Relaxed surfaces of Bi2Sn2O7 (P41212)

Miller indices refer to the conventional cell with roughly a = 7.6 Å, c = 10.7 Å. A slab's termination, or an adsorbate's site, needn't be the most stable one. Unless it was free, the lattice is the bulk crystal's, which may come from another functional.

A (100) slab (16 Bi, 56 O and 16 Sn atoms), relaxed in r2SCAN with the first 42 atoms held:
88
Lattice="7.5354 0 0 0 10.7294 0 0 0 30.1816" pbc="T T F"
Bi 1.903 9.59 11.544
O 0.39 2.563 11.606
O 3.442 2.682 11.649
O 4.179 0 11.734
O 7.252 10.61 11.713
O 5.491 5.365 13.047
O 1.929 0.506 13.126
Sn 0.016 1.283 13.201
Sn 3.783 1.4 13.212
O 1.965 4.859 13.162
Bi 3.547 6.504 13.187
Bi 7.314 6.908 13.226
O 5.697 2.177 13.288
O 5.733 8.553 13.252
O 1.723 8.047 13.367
O 0.411 2.682 14.68
O 3.485 2.802 14.701
O 7.21 0 14.765
O 4.158 0.119 14.808
Bi 5.671 3.822 14.87
Sn 1.889 4.082 15.075
Sn 5.646 9.447 15.106
Bi 1.864 9.186 15.312
O 0.325 5.365 15.416
O 3.378 5.484 15.374
O 7.124 8.047 15.502
O 4.051 8.166 15.481
O 5.812 2.682 16.814
O 1.802 3.188 16.929
O 1.839 7.541 16.893
Bi 3.989 1.139 16.994
Bi 0.221 1.543 16.955
Sn 7.52 6.647 16.98
Sn 3.752 6.765 16.969
O 5.57 10.224 17.02
O 2.044 0 17.135
O 5.606 5.87 17.056
O 3.357 5.365 18.447
O 0.283 5.245 18.468
O 4.093 8.047 18.533
Bi 5.632 4.225 18.637
O 7.145 7.928 18.575
O 7.363 10.296 7.066
O 4.341 0.075 7.275
Bi 1.533 9.079 7.576
Sn 5.706 9.383 7.675
O 4.301 7.959 7.86
O 7.21 7.935 8.083
Bi 4.048 1.019 9.144
O 1.924 7.094 9.058
O 1.632 3.185 9.344
O 1.932 10.219 9.319
O 5.743 2.475 9.386
Bi 0.21 1.631 9.547
O 5.67 5.816 9.472
Sn 3.887 6.837 9.453
O 5.587 10.185 9.535
Sn 7.533 6.669 9.6
O 3.447 5.282 10.774
Bi 5.435 4.072 11.036
O 0.346 5.297 10.985
O 4.095 8.049 11.027
O 7.205 7.996 11.084
Sn 1.884 3.957 11.213
Sn 5.649 9.373 11.388
Sn 1.887 4.008 18.794
Sn 5.651 9.322 18.969
O 0.331 2.631 19.097
Bi 2.1 9.436 19.146
O 3.44 2.684 19.154
O 7.19 10.662 19.197
O 4.088 10.647 19.408
Sn 0.002 1.305 20.582
O 1.949 4.82 20.646
Bi 7.325 6.996 20.635
O 1.865 0.451 20.709
Sn 3.649 1.473 20.729
O 1.792 7.839 20.796
O 5.904 8.55 20.838
O 5.604 4.855 20.863
Bi 3.488 6.384 21.037
O 5.612 1.729 21.123
O 0.325 2.571 22.099
O 3.235 2.594 22.321
Sn 1.829 4.019 22.506
Bi 6.002 3.714 22.606
O 3.195 5.44 22.907
O 0.172 4.931 23.115

A (103) slab (32 Bi, 112 O and 32 Sn atoms), relaxed in r2SCAN with the first 68 atoms held:
176
Lattice="7.5354 0 0 0 25.0232 0 0 0 27.2648" pbc="T T F"
O 0.283 10.606 11.338
O 3.357 10.676 11.437
O 5.812 4.194 11.544
O 7.21 23.11 11.473
O 4.158 23.123 11.6
Bi 5.671 6.439 11.74
O 1.723 16.415 11.682
O 1.965 8.427 11.944
Sn 0.016 0.05 11.962
Sn 7.52 12.551 11.966
Sn 5.657 18.798 11.971
O 5.57 20.856 11.983
Sn 3.783 0.09 12.072
O 1.802 4.307 12.05
Sn 1.889 6.365 12.063
Sn 3.752 12.612 12.067
O 5.733 16.736 12.089
Bi 1.903 18.724 12.294
O 0.39 2.04 12.434
O 5.491 8.748 12.352
O 2.044 20.969 12.49
O 3.442 2.053 12.56
O 7.124 14.487 12.597
O 1.839 13.013 12.737
O 4.051 14.557 12.696
O 5.697 0.355 12.807
O 7.252 19.009 13.288
O 0.325 6.607 13.368
Bi 3.547 9.109 13.442
O 4.179 19.041 13.405
O 3.378 6.696 13.458
Bi 1.864 15.147 13.545
Bi 3.989 21.585 13.458
Sn 1.878 2.911 13.573
Bi 5.632 3.208 13.72
Sn 5.646 15.445 13.692
Bi 7.314 9.247 13.823
O 7.145 11.659 13.807
Bi 0.221 21.794 13.806
O 4.093 11.749 13.897
O 0.411 24.338 13.86
O 3.485 24.37 13.977
O 5.606 5.342 14.528
O 1.929 18.001 14.458
O 0.283 3.798 14.569
O 3.357 3.868 14.668
O 7.21 16.303 14.704
O 4.158 16.316 14.831
O 5.812 22.409 14.775
O 1.723 9.608 14.913
Bi 5.671 24.655 14.971
O 1.965 1.619 15.175
Sn 7.52 5.744 15.197
Sn 5.657 11.991 15.202
O 5.57 14.049 15.214
Sn 0.016 18.265 15.193
Sn 3.752 5.804 15.298
O 5.733 9.929 15.32
Sn 3.783 18.306 15.303
O 1.802 22.522 15.281
Sn 1.889 24.581 15.294
Bi 1.903 11.917 15.525
O 5.491 1.94 15.583
O 2.044 14.162 15.721
O 0.39 20.256 15.665
O 7.124 7.68 15.828
O 3.442 20.269 15.791
O 4.051 7.75 15.927
Bi 5.527 17.232 7.153
O 7.125 0.366 7.401
Bi 0.272 10.923 7.373
O 0.435 12.987 7.364
Bi 7.103 23.3 7.422
O 7.352 5.484 7.504
O 3.493 13.236 7.475
O 4.031 0.776 7.56
O 3.881 5.451 7.566
O 1.874 7.239 7.876
O 7.463 17.661 7.91
O 5.511 19.423 7.875
Sn 5.629 4.804 8.006
O 3.587 17.648 8.214
O 5.967 11.101 8.362
O 1.435 23.282 8.351
Bi 5.206 13.275 8.62
O 5.401 15.682 8.614
Bi 2.29 0.617 8.744
Sn 5.643 0.827 8.702
Sn 1.904 13.358 8.72
O 5.68 3.019 8.783
Sn 0.184 6.998 8.807
Sn 7.385 19.407 8.835
Sn 3.542 6.991 8.853
O 1.727 11.213 8.902
Sn 3.757 19.532 8.924
O 1.793 20.032 8.938
O 1.84 15.406 9.003
O 5.751 23.742 9.008
O 5.635 6.629 9.26
O 0.173 8.934 9.295
O 7.092 21.366 9.308
O 2.008 2.68 9.425
O 3.56 8.864 9.474
O 4.004 21.431 9.462
Bi 3.635 16.197 9.984
O 3.504 13.398 10.137
Bi 1.745 22.133 10.144
O 4.161 0.988 10.22
O 7.011 1.083 10.214
O 0.441 13.536 10.226
Sn 1.885 9.76 10.335
Bi 5.685 10.069 10.385
Bi 0.067 15.766 10.392
Bi 0.094 3.204 10.529
Sn 5.611 22.279 10.463
Bi 3.656 3.302 10.642
O 3.384 6.069 10.645
O 7.204 18.654 10.638
O 0.354 6.26 10.653
O 4.04 18.626 10.689
O 1.926 24.812 11.204
O 5.624 12.171 11.293
O 1.856 6.185 15.971
O 5.694 18.567 16.061
O 4.122 12.096 16.612
O 7.152 12.286 16.62
Bi 7.424 15.054 16.623
O 3.436 24.725 16.626
O 0.272 24.753 16.575
Bi 3.862 15.152 16.736
Sn 1.844 21.1 16.801
Bi 3.835 2.59 16.872
Bi 1.917 8.286 16.88
Sn 5.653 8.595 16.929
O 4.208 4.82 17.039
O 0.393 17.368 17.045
O 7.272 4.957 17.128
O 3.243 17.273 17.05
Bi 5.512 21.246 17.12
Bi 7.403 2.158 17.281
O 7.328 9.492 17.791
O 5.775 15.675 17.84
O 0.236 21.947 17.803
O 3.941 9.421 17.97
O 1.868 11.726 18.005
O 3.325 22.013 17.957
O 5.608 2.949 18.262
O 1.983 19.636 18.256
O 5.56 23.347 18.326
Sn 7.524 23.847 18.34
O 5.495 7.142 18.363
Sn 7.309 11.364 18.412
Sn 3.617 23.971 18.43
Sn 5.672 4.998 18.545
Sn 3.952 11.357 18.458
O 1.912 15.337 18.482
Bi 6.058 17.739 18.521
Bi 1.438 5.08 18.645
Sn 1.875 17.528 18.563
O 1.633 2.674 18.651
O 2.199 7.255 18.903
O 5.203 20.097 18.914
O 7.355 0.707 19.051
Sn 1.861 13.551 19.259
O 3.696 0.694 19.354
O 5.641 11.117 19.388
O 1.744 23.956 19.389
O 0.114 12.905 19.699
O 0.264 17.58 19.705
O 7.261 5.119 19.79
O 3.584 12.871 19.761
Bi 3.336 20.078 19.843
O 4.203 5.368 19.9
Bi 4.04 7.433 19.892
O 3.357 17.989 19.864
Bi 1.759 1.124 20.111

A (112) slab (24 Bi, 84 O and 24 Sn atoms), relaxed in r2SCAN with the first 44 atoms held:
132
Lattice="10.6567 0 0 0 15.1223 0 0 0 24.5961" pbc="T T F"
Bi 4.166 7.608 11.03
Bi 3.854 11.408 11.01
O 8.469 9.51 11.136
O 5.328 9.701 11.112
O 2.188 1.842 11.243
Sn 9.332 7.62 11.222
Sn 9.31 11.395 11.227
Sn 9.31 0.127 11.32
Sn 9.332 3.902 11.325
O 2.891 5.761 11.273
O 5.91 5.761 11.273
O 10.196 5.761 11.273
O 2.188 9.68 11.304
O 2.437 13.322 11.273
O 5.789 13.322 11.273
O 10.075 13.322 11.273
O 5.328 1.82 11.434
O 8.469 2.012 11.411
Bi 3.854 0.113 11.536
Bi 4.166 3.913 11.517
O 0.025 11.149 12.744
O 7.917 11.695 12.742
O 0 0.427 12.837
O 8.082 7.287 12.825
O 0 8.074 12.751
O 7.903 14.884 12.789
O 10.631 3.461 12.871
O 8.068 4.304 12.91
Bi 6.803 1.73 13.142
Sn 1.347 1.947 13.127
Bi 1.162 13.091 13.123
Sn 6.653 13.283 13.133
Sn 6.675 5.82 13.2
Bi 1.475 6.037 13.185
Sn 1.325 9.606 13.194
Bi 6.49 9.798 13.205
O 2.74 3.463 13.417
O 2.754 0.48 13.502
O 5.303 4.305 13.456
O 5.328 7.34 13.49
O 2.575 8.005 13.538
O 2.588 11.194 13.586
O 5.354 11.74 13.584
O 5.328 14.815 13.576
O 4.307 1.923 6.945
O 4.38 9.481 6.933
O 3.633 13.295 6.915
O 3.639 5.671 6.97
O 7.253 5.905 7.411
Bi 8.886 7.212 7.444
O 0.913 9.669 7.45
Bi 9.934 10.975 7.389
Bi 8.733 14.79 7.411
O 0.698 2.164 7.456
Bi 9.746 3.459 7.507
Sn 3.992 11.393 7.542
O 7.098 13.522 7.462
Sn 4.008 0.038 7.64
Sn 4.021 7.578 7.573
Sn 3.968 3.788 7.665
O 8.295 1.926 7.915
O 10.336 5.702 7.921
O 8.497 9.509 7.852
O 10.122 13.28 7.902
O 2.453 0.286 8.812
O 5.495 4.042 8.883
O 2.712 7.926 9.039
O 5.329 11.75 8.959
O 2.653 3.541 9.076
O 5.294 7.213 9.064
O 2.737 11.072 9.054
O 5.3 14.981 9.08
Sn 6.695 5.685 9.336
Sn 1.357 1.965 9.357
Sn 1.372 9.499 9.4
Bi 7.002 9.793 9.442
Sn 6.585 13.369 9.409
Bi 6.919 2.114 9.529
Bi 0.969 13.596 9.45
Bi 1.049 5.857 9.552
O 8.144 7.178 9.563
O 10.559 10.98 9.59
O 10.551 3.442 9.684
O 8.063 14.842 9.655
O 0.035 0.43 9.812
O 7.941 4.141 9.823
O 0.14 7.916 9.785
O 7.881 11.771 9.77
O 0.453 2.124 14.959
Sn 3.995 3.833 15.011
Bi 9.544 3.847 15.016
O 3.081 5.753 14.966
O 7.624 5.797 15.05
O 4.841 9.573 15.027
O 0.335 9.66 14.954
O 7.578 13.214 14.962
O 4.898 1.999 15.08
O 0.256 5.85 15.118
Sn 3.998 7.662 15.067
Sn 3.976 11.47 15.099
Sn 4.008 0.132 15.222
O 7.71 9.636 15.22
O 3.07 13.329 15.234
Bi 9.222 7.716 15.431
O 7.977 2.202 15.623
Bi 9.287 11.493 15.616
O 0.089 13.358 15.6
Bi 9.323 0.144 16.003
O 5.418 4.353 16.345
O 2.556 0.613 16.534
O 2.612 8.094 16.476
O 2.602 11.019 16.546
O 2.676 3.604 16.558
O 5.252 7.265 16.59
O 5.328 11.743 16.588
O 5.357 14.705 16.597
Sn 1.215 9.482 16.733
Sn 1.281 2.122 16.776
Sn 6.716 5.952 16.821
Sn 6.684 13.257 16.754
Bi 1.494 5.602 16.852
Bi 6.448 9.703 16.941
O 0.133 3.863 17.018
Bi 1.623 12.953 17.015
Bi 6.522 2.671 17.121
O 10.629 7.965 17.143
O 7.862 7.593 17.154
O 7.818 11.533 17.24
O 0.154 11.15 17.3
O 10.558 0.897 17.517
O 8.113 14.44 17.489
O 7.561 4.423 17.761

A (102) slab (24 Bi, 84 O and 24 Sn atoms), relaxed in r2SCAN with the first 63 atoms held:
132
Lattice="7.5354 0 0 0 18.5 0 0 0 28.8682" pbc="T T F"
O 5.812 6.374 11.45
O 5.491 10.999 11.45
Bi 1.864 17.509 11.507
Sn 1.889 8.603 11.582
Sn 5.646 17.828 11.6
O 1.929 1.978 11.908
O 1.802 6.574 11.929
O 7.21 0.349 12.447
O 7.145 14.12 12.375
O 4.093 14.224 12.447
Bi 3.547 11.545 12.46
O 4.158 0.384 12.569
Sn 0.016 2.367 12.585
Sn 3.783 2.426 12.687
O 0.39 4.409 12.703
O 3.442 4.444 12.825
O 0.325 9.069 12.825
Bi 7.314 11.748 12.812
O 3.378 9.173 12.898
O 5.57 16.719 13.343
O 5.697 2.815 13.364
Sn 1.878 5.466 13.672
Sn 5.657 14.69 13.69
Bi 5.632 5.784 13.765
O 1.723 12.294 13.822
O 2.044 16.919 13.822
Bi 1.903 14.674 14.021
O 5.606 8.026 14.188
O 5.733 12.681 14.167
O 0.283 6.513 14.498
O 0.411 1.975 14.583
O 3.357 6.6 14.583
O 3.485 2.027 14.692
Bi 3.989 17.694 14.668
Sn 7.52 8.539 14.777
Sn 3.752 8.616 14.866
O 7.252 15.128 14.95
Bi 0.221 17.96 14.974
O 4.051 10.641 15.145
O 7.124 10.555 15.06
O 4.179 15.18 15.06
O 1.965 4.474 15.476
O 1.839 9.128 15.455
Bi 5.671 2.481 15.621
O 5.812 0.236 15.821
O 5.491 4.861 15.821
Bi 1.864 11.37 15.878
Sn 1.889 2.464 15.953
Sn 5.646 11.689 15.971
O 1.802 0.435 16.299
O 1.929 14.34 16.279
O 7.145 7.982 16.745
Bi 3.547 5.407 16.831
O 4.093 8.085 16.818
O 7.21 12.71 16.818
O 4.158 12.745 16.939
Sn 0.016 14.728 16.955
Sn 3.783 14.787 17.057
O 0.39 16.77 17.073
O 0.325 2.93 17.195
Bi 7.314 5.609 17.182
O 3.442 16.805 17.195
O 3.378 3.034 17.268
Sn 5.586 5.652 7.071
O 6.944 7.139 7.367
O 1.984 8.499 7.547
O 7.217 1.795 8.065
O 4.082 2.183 8.119
O 4.207 6.697 8.26
Sn 0.143 8.676 8.252
O 0.305 10.701 8.432
Sn 3.696 8.618 8.46
O 3.472 10.724 8.542
Bi 7.258 18.267 8.467
O 5.639 9.294 8.857
O 5.708 4.572 8.954
Sn 5.696 2.484 9.235
Bi 5.539 11.539 9.274
Bi 2.379 2.269 9.369
Sn 1.84 11.608 9.378
O 2.062 4.463 9.49
O 1.521 18.356 9.499
O 5.589 14.338 9.681
O 0.349 12.872 9.841
O 5.819 0.431 9.896
O 3.343 12.808 10.135
Bi 3.91 5.415 10.213
O 0.334 8.311 10.234
O 3.478 8.259 10.393
Bi 0.211 5.134 10.534
Sn 7.416 14.697 10.479
Sn 3.831 14.762 10.557
O 4.203 2.847 10.693
O 7.085 3.011 10.685
O 1.849 15.281 10.669
O 7.136 16.645 10.768
O 4.05 16.738 10.818
O 1.896 10.685 11.174
Bi 5.886 8.485 11.391
O 5.744 10.482 17.635
O 5.682 15.227 17.684
Sn 1.884 17.814 18.056
Sn 5.711 8.369 18.204
O 2.238 10.862 18.221
O 5.685 6.346 18.286
Bi 2.391 8.466 18.297
Bi 5.682 17.984 18.252
O 1.889 6.249 18.576
O 0.283 0.376 18.838
O 3.436 0.429 18.938
O 3.267 14.243 18.942
O 0.353 14.466 18.975
O 5.64 1.838 19.122
Sn 0.069 2.381 19.086
Bi 7.14 11.178 19.115
Sn 3.686 2.429 19.164
Bi 3.496 12.164 19.164
O 7.53 4.362 19.435
O 4.098 8.743 19.414
O 7.152 9.122 19.443
O 3.774 4.329 19.677
O 2.053 16.703 19.785
O 5.322 12.103 19.999
O 1.837 2.572 20.107
O 5.38 16.937 20.2
Bi 1.854 4.969 20.331
Bi 6.095 14.773 20.25
Sn 1.821 14.659 20.468
O 2.117 12.599 20.616
Bi 3.512 17.317 21.184
O 0.18 14.976 21.552
O 3.338 15.322 21.646
